Relaxed structures: Mg5PtZn4

One point defect at a time was put into Mg5PtZn4: Zn vacancy (8-fold site); Pt-on-Zn antisite (8-fold site). The perfect cell has 40 atoms. Its lattice was held, and the atoms relaxed.

Mg5PtZn4 (P4/mmm), relaxed in r2SCAN:
{"group": "P4/mmm", "cell": {"a": 3.186, "c": 16.65}, "sites": [["Mg", "1a", 0, 0, 0], ["Mg", "2g", 0, 0, 0.2039], ["Mg", "2g", 0, 0, 0.4092], ["Pt", "1d", 0.5, 0.5, 0.5], ["Zn", "2h", 0.5, 0.5, 0.1016], ["Zn", "2h", 0.5, 0.5, 0.3068]]}

Mg5PtZn4 (P4/mmm), relaxed in PBEsol:
{"group": "P4/mmm", "cell": {"a": 3.181, "c": 16.598}, "sites": [["Mg", "1a", 0, 0, 0], ["Mg", "2g", 0, 0, 0.2041], ["Mg", "2g", 0, 0, 0.4091], ["Pt", "1d", 0.5, 0.5, 0.5], ["Zn", "2h", 0.5, 0.5, 0.1019], ["Zn", "2h", 0.5, 0.5, 0.307]]}

A neutral Zn vacancy (8-fold site) in Mg5PtZn4 (P4/mmm), 40-atom cell, relaxed in r2SCAN:
{"group": "I4mm", "cell": {"a": 6.372, "c": 33.3}, "sites": [["Mg", "8c", 0.2402, 0.2402, 0.4532], ["Mg", "8c", 0.2428, 0.2428, 0.0441], ["Mg", "8c", 0.2466, 0.2466, 0.354], ["Mg", "8c", 0.2472, 0.2472, 0.6477], ["Mg", "8c", 0.2498, 0.2498, 0.2506], ["Pt", "2a", 0, 0, 0.5035], ["Pt", "2a", 0, 0, 0.9943], ["Pt", "4b", 0, 0.5, 0.4985], ["Zn", "2a", 0, 0, 0.0984], ["Zn", "2a", 0, 0, 0.1984], ["Zn", "2a", 0, 0, 0.3021], ["Zn", "2a", 0, 0, 0.5928], ["Zn", "2a", 0, 0, 0.7002], ["Zn", "2a", 0, 0, 0.8025], ["Zn", "2a", 0, 0, 0.9065], ["Zn", "4b", 0, 0.5, 0.0958], ["Zn", "4b", 0, 0.5, 0.1991], ["Zn", "4b", 0, 0.5, 0.3023], ["Zn", "4b", 0, 0.5, 0.4036]]}

A neutral Zn vacancy (8-fold site) in Mg5PtZn4 (P4/mmm), 40-atom cell, relaxed in PBEsol:
{"group": "I4mm", "cell": {"a": 6.361, "c": 33.196}, "sites": [["Mg", "8c", 0.2388, 0.2388, 0.453], ["Mg", "8c", 0.2416, 0.2416, 0.0441], ["Mg", "8c", 0.2461, 0.2461, 0.3543], ["Mg", "8c", 0.2465, 0.2465, 0.6475], ["Mg", "8c", 0.2496, 0.2496, 0.2506], ["Pt", "2a", 0, 0, 0.5042], ["Pt", "2a", 0, 0, 0.9936], ["Pt", "4b", 0, 0.5, 0.4984], ["Zn", "2a", 0, 0, 0.0988], ["Zn", "2a", 0, 0, 0.1981], ["Zn", "2a", 0, 0, 0.302], ["Zn", "2a", 0, 0, 0.5921], ["Zn", "2a", 0, 0, 0.7002], ["Zn", "2a", 0, 0, 0.8027], ["Zn", "2a", 0, 0, 0.907], ["Zn", "4b", 0, 0.5, 0.0957], ["Zn", "4b", 0, 0.5, 0.199], ["Zn", "4b", 0, 0.5, 0.3024], ["Zn", "4b", 0, 0.5, 0.4039]]}

A neutral Pt-on-Zn antisite (8-fold site) in Mg5PtZn4 (P4/mmm), 40-atom cell, relaxed in r2SCAN:
{"group": "I4mm", "cell": {"a": 6.372, "c": 33.3}, "sites": [["Mg", "8c", 0.2374, 0.2374, 0.4534], ["Mg", "8c", 0.2406, 0.2406, 0.0444], ["Mg", "8c", 0.2455, 0.2455, 0.6478], ["Mg", "8c", 0.2468, 0.2468, 0.2505], ["Mg", "8c", 0.2494, 0.2494, 0.8538], ["Pt", "2a", 0, 0, 0.3994], ["Pt", "2a", 0, 0, 0.5057], ["Pt", "2a", 0, 0, 0.9934], ["Pt", "4b", 0, 0.5, 0.4988], ["Zn", "2a", 0, 0, 0.0997], ["Zn", "2a", 0, 0, 0.197], ["Zn", "2a", 0, 0, 0.3035], ["Zn", "2a", 0, 0, 0.5919], ["Zn", "2a", 0, 0, 0.7012], ["Zn", "2a", 0, 0, 0.8007], ["Zn", "2a", 0, 0, 0.9076], ["Zn", "4b", 0, 0.5, 0.0959], ["Zn", "4b", 0, 0.5, 0.1994], ["Zn", "4b", 0, 0.5, 0.3019], ["Zn", "4b", 0, 0.5, 0.4042]]}

A neutral Pt-on-Zn antisite (8-fold site) in Mg5PtZn4 (P4/mmm), 40-atom cell, relaxed in PBEsol:
{"group": "I4mm", "cell": {"a": 6.361, "c": 33.196}, "sites": [["Mg", "8c", 0.2364, 0.2364, 0.4533], ["Mg", "8c", 0.2397, 0.2397, 0.0445], ["Mg", "8c", 0.2448, 0.2448, 0.6477], ["Mg", "8c", 0.246, 0.246, 0.2506], ["Mg", "8c", 0.2483, 0.2483, 0.8538], ["Pt", "2a", 0, 0, 0.3989], ["Pt", "2a", 0, 0, 0.506], ["Pt", "2a", 0, 0, 0.9929], ["Pt", "4b", 0, 0.5, 0.4989], ["Zn", "2a", 0, 0, 0.1002], ["Zn", "2a", 0, 0, 0.1966], ["Zn", "2a", 0, 0, 0.3042], ["Zn", "2a", 0, 0, 0.5915], ["Zn", "2a", 0, 0, 0.7015], ["Zn", "2a", 0, 0, 0.8004], ["Zn", "2a", 0, 0, 0.9081], ["Zn", "4b", 0, 0.5, 0.0958], ["Zn", "4b", 0, 0.5, 0.1994], ["Zn", "4b", 0, 0.5, 0.3018], ["Zn", "4b", 0, 0.5, 0.4042]]}
